Relaxed surfaces of Hf3Zn3N (Fd-3m)

Miller indices refer to the conventional cell with roughly a = 11.9 Å. A slab's termination, or an adsorbate's site, needn't be the most stable one. Unless it was free, the lattice is the bulk crystal's, which may come from another functional.

A (111) slab with Zn10 beyond the crystal's formula (Hf48N16Zn58), relaxed in r2SCAN:
122
Lattice="8.4437 0 0 0 14.6249 0 0 0 30.4364" pbc="T T F"
Zn 2.111 6.077 7.847
Zn 6.333 13.423 7.842
Zn 0.029 0.062 8.539
Zn 4.193 0.062 8.539
Zn 2.111 3.595 8.535
Zn 4.287 7.3 8.538
Zn 8.379 7.3 8.538
Zn 6.333 10.925 8.549
N 2.111 10.969 8.589
Zn 2.111 1.224 9.096
Zn 6.333 8.524 9.094
Hf 0.563 10.072 9.54
Hf 3.659 10.072 9.54
Hf 2.111 12.761 9.536
Hf 4.78 2.762 9.622
Hf 7.886 2.762 9.622
Hf 6.333 5.44 9.63
Zn 6.333 0.45 9.833
Zn 0.683 5.258 9.832
Zn 3.539 5.258 9.832
Zn 2.111 7.708 9.82
Zn 4.916 12.6 9.822
Zn 7.75 12.6 9.822
Hf 0.541 0.325 11.354
Hf 3.681 0.325 11.354
Hf 2.111 3.037 11.372
Hf 4.767 7.614 11.367
Hf 7.898 7.614 11.367
Hf 6.333 10.333 11.35
N 0.006 9.751 11.731
N 4.216 9.751 11.731
N 2.111 13.401 11.727
N 4.241 2.452 11.753
N 8.424 2.452 11.753
Zn 2.111 6.092 11.796
N 6.333 6.068 11.76
Zn 6.333 13.406 11.786
Hf 6.333 1.865 12.231
Hf 4.767 4.561 12.234
Hf 7.899 4.561 12.234
Hf 2.111 9.159 12.158
Hf 0.555 11.866 12.158
Hf 3.667 11.866 12.158
Zn 2.111 4.499 13.811
Zn 0.728 6.892 13.808
Zn 3.494 6.892 13.808
Zn 6.333 11.805 13.786
Zn 4.949 14.206 13.789
Zn 7.717 14.206 13.789
Hf 0.55 2.122 13.91
Hf 3.671 2.122 13.91
Hf 6.333 6.726 13.919
Hf 4.773 9.429 13.897
Hf 7.892 9.429 13.897
Hf 2.111 14.047 13.889
Zn 6.333 3.661 14.412
Zn 2.111 10.963 14.364
N 2.111 1.219 15.218
Zn 6.333 1.219 15.218
Zn 0.007 4.878 15.243
Zn 4.214 4.878 15.243
Zn 2.111 8.531 15.218
N 6.333 8.531 15.218
Zn 0.007 12.184 15.194
Zn 4.214 12.184 15.194
Zn 6.333 13.401 16.025
Zn 2.111 6.1 16.072
Hf 0.55 0.316 16.526
Hf 3.671 0.316 16.526
Hf 2.111 3.015 16.547
Hf 4.773 7.634 16.54
Hf 7.892 7.634 16.54
Hf 6.333 10.337 16.517
Zn 4.949 2.856 16.647
Zn 7.717 2.856 16.647
Zn 0.728 10.17 16.628
Zn 3.494 10.17 16.628
Zn 2.111 12.564 16.625
Zn 6.333 5.257 16.65
Hf 6.333 0.573 18.206
Hf 4.767 12.501 18.202
Hf 7.899 12.501 18.202
Hf 0.555 5.197 18.279
Hf 3.667 5.197 18.279
Hf 2.111 7.903 18.278
Zn 2.111 10.97 18.64
N 2.111 3.661 18.709
Zn 6.333 3.656 18.65
N 0.006 7.311 18.706
N 4.216 7.311 18.706
N 6.333 10.995 18.676
N 4.241 14.61 18.684
N 8.424 14.61 18.684
Hf 0.541 2.112 19.082
Hf 3.681 2.112 19.082
Hf 6.333 6.729 19.086
Hf 4.767 9.448 19.069
Hf 7.898 9.448 19.069
Hf 2.111 14.026 19.064
Zn 6.333 1.988 20.603
Zn 4.916 4.463 20.615
Zn 7.75 4.463 20.615
Zn 2.111 9.354 20.616
Zn 0.683 11.805 20.604
Zn 3.539 11.805 20.604
Hf 6.333 11.623 20.806
Hf 4.78 14.3 20.815
Hf 7.886 14.3 20.815
Hf 2.111 4.301 20.9
Hf 0.563 6.99 20.896
Hf 3.659 6.99 20.896
Zn 2.111 1.213 21.341
Zn 6.333 8.539 21.342
N 2.111 6.093 21.847
Zn 0.029 2.376 21.897
Zn 4.193 2.376 21.897
Zn 6.333 6.137 21.887
Zn 4.287 9.762 21.898
Zn 8.379 9.762 21.898
Zn 2.111 13.468 21.901
Zn 6.333 3.639 22.595
Zn 2.111 10.985 22.589

A (111) slab with Hf6Zn14 beyond the crystal's formula (Hf48N14Zn56), relaxed in r2SCAN:
118
Lattice="8.4437 0 0 0 14.6249 0 0 0 30.4364" pbc="T T F"
Zn 2.111 6.099 7.85
Zn 2.111 3.608 8.53
Zn 4.261 7.347 8.528
Zn 8.405 7.347 8.528
Zn 0.046 0.02 8.562
Zn 4.176 0.02 8.562
Zn 6.333 10.919 8.559
Zn 2.111 1.231 9.098
Zn 6.333 8.522 9.105
Hf 4.793 2.732 9.618
Hf 7.872 2.732 9.618
Hf 6.333 5.454 9.624
Hf 0.549 10.106 9.628
Hf 3.673 10.106 9.628
Hf 2.111 12.763 9.616
Zn 6.333 0.382 9.749
Zn 4.937 12.601 9.75
Zn 7.728 12.601 9.75
Zn 0.671 5.26 9.807
Zn 3.551 5.26 9.807
Zn 2.111 7.772 9.805
Hf 0.542 0.309 11.367
Hf 3.68 0.309 11.367
Hf 2.111 3.024 11.359
Hf 4.767 7.631 11.356
Hf 7.899 7.631 11.356
Hf 6.333 10.343 11.367
N 6.333 6.071 11.749
N 4.244 2.445 11.75
N 8.421 2.445 11.75
Zn 2.111 6.095 11.765
N 0.02 9.766 11.755
N 4.201 9.766 11.755
N 2.111 13.381 11.752
Zn 6.333 13.406 11.764
Hf 6.333 1.841 12.207
Hf 4.768 4.554 12.21
Hf 7.897 4.554 12.21
Hf 2.111 9.165 12.218
Hf 0.545 11.879 12.213
Hf 3.677 11.879 12.213
Zn 2.111 4.502 13.79
Zn 0.731 6.888 13.79
Zn 3.491 6.888 13.79
Zn 6.333 11.813 13.787
Zn 4.954 14.205 13.787
Zn 7.712 14.205 13.787
Hf 0.549 2.125 13.908
Hf 3.673 2.125 13.908
Hf 6.333 6.723 13.903
Hf 4.772 9.428 13.906
Hf 7.893 9.428 13.906
Hf 2.111 14.046 13.909
Zn 6.333 3.653 14.389
Zn 2.111 10.972 14.398
N 2.111 1.219 15.218
Zn 6.333 1.219 15.218
Zn 4.225 4.872 15.214
Zn 8.44 4.872 15.214
Zn 2.111 8.531 15.218
N 6.333 8.531 15.218
Zn 4.225 12.19 15.222
Zn 8.44 12.19 15.222
Zn 2.111 6.09 16.038
Zn 6.333 13.41 16.047
Hf 0.549 0.312 16.529
Hf 3.673 0.312 16.529
Hf 2.111 3.017 16.528
Hf 4.772 7.635 16.53
Hf 7.893 7.635 16.53
Hf 6.333 10.339 16.533
Zn 4.954 2.857 16.65
Zn 7.712 2.857 16.65
Zn 6.333 5.249 16.649
Zn 0.731 10.175 16.646
Zn 3.491 10.175 16.646
Zn 2.111 12.561 16.646
Hf 6.333 0.597 18.229
Hf 0.545 5.183 18.223
Hf 3.677 5.183 18.223
Hf 2.111 7.897 18.218
Hf 4.768 12.509 18.227
Hf 7.897 12.509 18.227
N 2.111 3.681 18.684
Zn 6.333 3.656 18.673
N 0.02 7.297 18.682
N 4.201 7.297 18.682
Zn 2.111 10.968 18.671
N 6.333 10.991 18.688
N 4.244 14.618 18.686
N 8.421 14.618 18.686
Hf 0.542 2.128 19.07
Hf 3.68 2.128 19.07
Hf 6.333 6.719 19.069
Hf 4.767 9.431 19.08
Hf 7.899 9.431 19.08
Hf 2.111 14.038 19.077
Zn 2.111 9.291 20.631
Zn 0.671 11.803 20.63
Zn 3.551 11.803 20.63
Zn 6.333 2.055 20.687
Zn 4.937 4.461 20.686
Zn 7.728 4.461 20.686
Hf 2.111 4.299 20.821
Hf 0.549 6.956 20.808
Hf 3.673 6.956 20.808
Hf 6.333 11.609 20.813
Hf 4.793 14.33 20.819
Hf 7.872 14.33 20.819
Zn 2.111 1.207 21.339
Zn 6.333 8.54 21.331
Zn 0.046 2.417 21.874
Zn 4.176 2.417 21.874
Zn 6.333 6.144 21.877
Zn 4.261 9.716 21.908
Zn 8.405 9.716 21.908
Zn 2.111 13.454 21.907
Zn 2.111 10.963 22.587

A (111) slab with Hf3Zn8 beyond the crystal's formula (Hf24N7Zn29), relaxed in r2SCAN:
60
Lattice="8.4437 0 0 -4.2218 7.3124 0 0 0 30.4364" pbc="T T F"
Zn -2.111 6.094 7.847
Zn 4.265 0.025 8.53
Zn 8.4 0.025 8.53
Zn 6.333 3.606 8.53
Zn 6.333 1.219 9.085
Hf 0.553 2.757 9.62
Hf 3.669 2.757 9.62
Hf 2.111 5.455 9.62
Zn 2.111 0.435 9.818
Zn -0.678 5.267 9.818
Zn 4.9 5.267 9.818
Hf 4.77 0.317 11.353
Hf 7.895 0.317 11.353
Hf 6.333 3.023 11.353
N 0.022 2.45 11.746
N 4.2 2.45 11.746
N 2.111 6.069 11.746
Zn -2.111 6.094 11.783
Hf 2.111 1.853 12.216
Hf 0.549 4.558 12.216
Hf 3.673 4.558 12.216
Zn -2.111 4.496 13.794
Zn -3.495 6.893 13.794
Zn -0.727 6.893 13.794
Hf -0.553 2.118 13.902
Hf 4.774 2.118 13.902
Hf 2.111 6.732 13.902
Zn 2.111 3.656 14.396
Zn 2.111 1.219 15.218
N 6.333 1.219 15.218
Zn 0 4.875 15.218
Zn 4.222 4.875 15.218
Zn -2.111 6.094 16.04
Hf 4.774 0.319 16.534
Hf 7.891 0.319 16.534
Hf 6.333 3.018 16.534
Zn 0.727 2.857 16.642
Zn 3.495 2.857 16.642
Zn 2.111 5.254 16.642
Hf 2.111 0.584 18.22
Hf -0.549 5.192 18.22
Hf 4.771 5.192 18.22
N -2.111 3.681 18.69
Zn 2.111 3.656 18.653
N -4.2 7.3 18.69
N -0.022 7.3 18.69
Hf -0.548 2.121 19.083
Hf 4.77 2.121 19.083
Hf 2.111 6.727 19.083
Zn 2.111 2.002 20.618
Zn 0.678 4.483 20.618
Zn 3.543 4.483 20.618
Hf -2.111 4.295 20.817
Hf -3.669 6.993 20.817
Hf -0.553 6.993 20.817
Zn 6.333 1.219 21.351
Zn -0.044 2.412 21.907
Zn 4.265 2.412 21.907
Zn 2.111 6.144 21.907
Zn 2.111 3.656 22.59

A (111) slab with Hf3Zn8 beyond the crystal's formula (Hf18N5Zn23), relaxed in r2SCAN:
46
Lattice="8.4437 0 0 -4.2218 7.3124 0 0 0 24.7416" pbc="T T F"
Zn -0.73 2.016 7.569
Zn 4.952 2.016 7.569
Zn 2.111 6.937 7.569
Hf 2.111 1.843 7.67
Hf 0.541 4.563 7.67
Hf 3.681 4.563 7.67
Zn -2.111 6.094 8.103
Zn -2.111 3.694 8.941
N 2.111 3.656 8.879
Zn -4.189 7.294 8.941
Zn -0.032 7.294 8.941
Zn 6.333 1.219 9.777
Hf 0.554 2.757 10.21
Hf 3.668 2.757 10.21
Hf 2.111 5.454 10.21
Zn 2.111 0.395 10.373
Zn -0.713 5.287 10.373
Zn 4.935 5.287 10.373
Hf 4.761 0.311 11.922
Hf 7.904 0.311 11.922
Hf 6.333 3.033 11.922
N 0 2.437 12.371
N 4.222 2.437 12.371
Zn -2.111 6.094 12.371
N 2.111 6.094 12.371
Hf 2.111 1.841 12.82
Hf 0.539 4.564 12.82
Hf 3.683 4.564 12.82
Zn -2.111 4.48 14.368
Zn -3.509 6.901 14.368
Zn -0.713 6.901 14.368
Hf -0.554 2.118 14.532
Hf 4.776 2.118 14.532
Hf 2.111 6.733 14.532
Zn 2.111 3.656 14.964
Zn 2.111 1.181 15.8
Zn -0.032 4.894 15.8
Zn 4.254 4.894 15.8
N 6.333 1.219 15.863
Zn -2.111 6.094 16.638
Hf 4.762 0.312 17.072
Hf 7.903 0.312 17.072
Hf 6.333 3.032 17.072
Zn 0.73 2.859 17.173
Zn 3.492 2.859 17.173
Zn 2.111 5.251 17.173

A (111) slab with Hf6Zn10 beyond the crystal's formula (Hf48N14Zn52), relaxed in r2SCAN:
114
Lattice="8.4437 0 0 0 14.6249 0 0 0 28.7885" pbc="T T F"
Zn 0.054 0.031 7.75
Zn 4.168 0.036 7.757
Zn 2.159 3.637 7.77
Zn 8.425 7.367 7.768
Zn 6.32 10.876 7.756
Zn 2.11 1.241 8.28
Zn 6.297 8.484 8.335
Hf 4.777 2.771 8.793
Hf 7.901 2.772 8.786
Hf 6.358 5.426 8.817
Hf 0.552 10.056 8.803
Hf 3.635 10.087 8.812
Hf 2.106 12.761 8.784
Zn 6.335 0.403 8.924
Zn 0.743 5.305 8.926
Zn 3.534 5.388 8.922
Zn 2.191 7.67 8.922
Zn 4.937 12.599 8.919
Zn 7.72 12.59 8.916
Hf 0.535 0.315 10.54
Hf 3.689 0.312 10.548
Hf 4.751 7.612 10.502
Hf 6.319 10.328 10.541
Hf 2.114 3.024 10.563
Hf 7.87 7.631 10.558
N 4.238 2.456 10.934
N 8.424 2.453 10.928
N 6.333 6.068 10.943
N 4.198 9.758 10.931
N 2.11 13.384 10.918
Zn 6.332 13.411 10.935
Zn 2.107 6.085 10.955
N 0.022 9.755 10.954
Hf 6.334 1.861 11.367
Hf 4.757 4.58 11.375
Hf 7.912 4.564 11.375
Hf 2.118 9.142 11.376
Hf 0.553 11.865 11.368
Hf 3.674 11.876 11.374
Zn 2.115 4.498 12.975
Zn 0.733 6.894 12.972
Zn 3.496 6.892 12.972
Zn 6.333 11.815 12.959
Zn 4.953 14.203 12.963
Zn 7.715 14.206 12.958
Hf 0.547 2.122 13.091
Hf 3.684 2.124 13.09
Hf 6.336 6.722 13.092
Hf 4.775 9.437 13.076
Hf 7.902 9.442 13.099
Hf 2.115 14.046 13.076
Zn 6.333 3.657 13.568
Zn 2.111 10.968 13.566
N 2.111 1.219 14.394
Zn 6.333 1.219 14.394
Zn 4.222 4.872 14.405
Zn 8.442 4.877 14.398
Zn 2.111 8.531 14.394
N 6.333 8.531 14.394
Zn 0 12.191 14.384
Zn 4.223 12.185 14.391
Zn 2.111 6.094 15.223
Zn 6.333 13.405 15.221
Hf 0.538 0.314 15.698
Hf 3.675 0.315 15.697
Hf 2.107 3.017 15.713
Hf 4.763 7.621 15.69
Hf 7.89 7.625 15.712
Hf 6.33 10.34 15.696
Zn 4.95 2.856 15.831
Zn 7.712 2.859 15.826
Zn 6.332 5.247 15.83
Zn 0.726 10.171 15.817
Zn 3.489 10.168 15.816
Zn 2.107 12.564 15.814
Hf 6.331 0.576 17.422
Hf 0.547 5.187 17.415
Hf 3.669 5.197 17.421
Hf 2.104 7.921 17.413
Hf 4.753 12.498 17.414
Hf 7.909 12.483 17.413
N 4.2 7.308 17.835
Zn 2.115 10.977 17.833
N 6.333 10.995 17.846
N 2.112 3.679 17.87
Zn 6.334 3.652 17.853
N 0.024 7.304 17.858
N 4.241 14.609 17.86
N 8.428 14.606 17.854
Hf 0.533 2.126 18.24
Hf 3.686 2.122 18.248
Hf 6.346 6.735 18.248
Hf 4.795 9.432 18.231
Hf 2.108 14.038 18.226
Hf 7.914 9.451 18.287
Zn 6.331 2.035 19.864
Zn 4.945 4.472 19.873
Zn 7.729 4.463 19.869
Zn 2.031 9.392 19.867
Zn 0.687 11.674 19.866
Zn 3.479 11.758 19.863
Hf 2.116 4.301 20.005
Hf 0.586 6.976 19.976
Hf 3.67 7.006 19.985
Hf 6.307 11.636 19.971
Hf 4.764 14.291 20.002
Hf 7.889 14.291 19.995
Zn 2.112 1.196 20.508
Zn 6.369 8.578 20.454
Zn 0.054 2.401 21.032
Zn 4.168 2.407 21.038
Zn 6.345 6.186 21.032
Zn 4.24 9.695 21.02
Zn 2.063 13.425 21.018

A (111) slab with Hf3Zn4 beyond the crystal's formula (Hf24N7Zn25), relaxed in r2SCAN:
56
Lattice="8.4437 0 0 -4.2218 7.3124 0 0 0 28.7885" pbc="T T F"
Zn 4.251 0.052 7.777
Zn 6.302 3.605 7.777
Zn 6.365 1.2 8.328
Hf 3.683 2.749 8.802
Hf 0.566 2.782 8.808
Hf 2.096 5.431 8.808
Zn 2.032 0.366 8.927
Zn -0.735 5.3 8.922
Zn 4.921 5.37 8.927
Hf 7.92 0.302 10.485
Hf 4.79 0.32 10.554
Hf 6.339 3.004 10.554
N 0.023 2.449 10.93
N 2.112 6.068 10.93
N 4.203 2.448 10.963
Zn -2.101 6.088 10.956
Hf 2.103 1.846 11.365
Hf 0.537 4.565 11.37
Hf 3.675 4.568 11.365
Zn -2.115 4.5 12.972
Zn -3.498 6.894 12.965
Zn -0.733 6.894 12.972
Hf -0.555 2.124 13.078
Hf 4.755 2.13 13.107
Hf 2.105 6.731 13.078
Zn 2.11 3.657 13.569
Zn 2.111 1.219 14.394
N 6.333 1.219 14.394
Zn 0 4.875 14.394
Zn 4.222 4.875 14.394
Zn -2.11 6.093 15.219
Hf 4.777 0.314 15.71
Hf 7.911 0.308 15.682
Hf 6.339 3.019 15.71
Zn 0.733 2.856 15.816
Zn 3.498 2.856 15.823
Zn 2.115 5.25 15.816
Hf 2.119 0.592 17.423
Hf -0.537 5.185 17.418
Hf 4.769 5.182 17.423
Zn 2.101 3.662 17.833
N -4.203 7.302 17.825
N -2.112 3.682 17.858
N -0.023 7.301 17.858
Hf -0.568 2.117 18.235
Hf 2.104 6.746 18.235
Hf 4.745 2.135 18.304
Zn 2.19 2.072 19.861
Zn 3.523 4.38 19.861
Zn 0.735 4.45 19.867
Hf -2.096 4.318 19.98
Hf -3.683 7.001 19.987
Hf -0.566 6.968 19.98
Zn 6.3 1.238 20.46
Zn -0.029 2.385 21.011
Zn 2.141 6.145 21.011

A (111) slab with Hf6N3Zn beyond the crystal's formula (Hf30N11Zn25), relaxed in r2SCAN:
66
Lattice="8.4437 0 0 -4.2218 7.3124 0 0 0 29.6366" pbc="T T F"
Zn 6.333 1.219 7.583
Hf 0.577 2.771 7.57
Hf 3.645 2.771 7.57
Hf 2.111 5.427 7.57
N 2.111 1.197 7.871
N -0.019 4.886 7.871
N 4.241 4.886 7.871
Hf -2.111 4.305 8.347
Hf -3.66 6.988 8.347
Hf -0.562 6.988 8.347
Zn -0.758 2 9.873
Zn 4.98 2 9.873
Zn 2.111 6.969 9.873
Hf 2.111 1.823 10.097
Hf 0.524 4.573 10.097
Hf 3.698 4.573 10.097
Zn -2.111 6.094 10.527
Zn 4.233 0.007 11.362
Zn 8.432 0.007 11.362
Zn 6.333 3.643 11.362
N 2.111 3.656 11.361
Zn 6.333 1.219 12.212
Hf 0.54 2.749 12.667
Hf 3.682 2.749 12.667
Hf 2.111 5.47 12.667
Zn 2.111 0.371 12.8
Zn -0.734 5.299 12.8
Zn 4.956 5.299 12.8
Hf 4.763 0.312 14.402
Hf 7.903 0.312 14.402
Hf 6.333 3.032 14.402
N 0 2.437 14.818
N 4.222 2.437 14.818
Zn -2.111 6.094 14.818
N 2.111 6.094 14.818
Hf 2.111 1.843 15.235
Hf 0.541 4.563 15.235
Hf 3.681 4.563 15.235
Zn -2.111 4.504 16.837
Zn -3.488 6.888 16.837
Zn -0.734 6.888 16.837
Hf -0.54 2.126 16.97
Hf 4.762 2.126 16.97
Hf 2.111 6.717 16.97
Zn 2.111 3.656 17.424
Zn 2.111 1.232 18.275
N 6.333 1.219 18.276
Zn 0.011 4.868 18.275
Zn 4.21 4.868 18.275
Zn -2.111 6.094 19.11
Hf 4.746 0.302 19.54
Hf 7.92 0.302 19.54
Hf 6.333 3.051 19.54
Zn 0.758 2.875 19.763
Zn 3.464 2.875 19.763
Zn 2.111 5.218 19.763
Hf 2.111 0.57 21.29
Hf -0.562 5.199 21.29
Hf 4.783 5.199 21.29
N -2.111 3.678 21.765
N -4.203 7.302 21.765
N -0.019 7.302 21.765
Hf -0.577 2.104 22.066
Hf 4.799 2.104 22.066
Zn 2.111 3.656 22.054
Hf 2.111 6.76 22.066
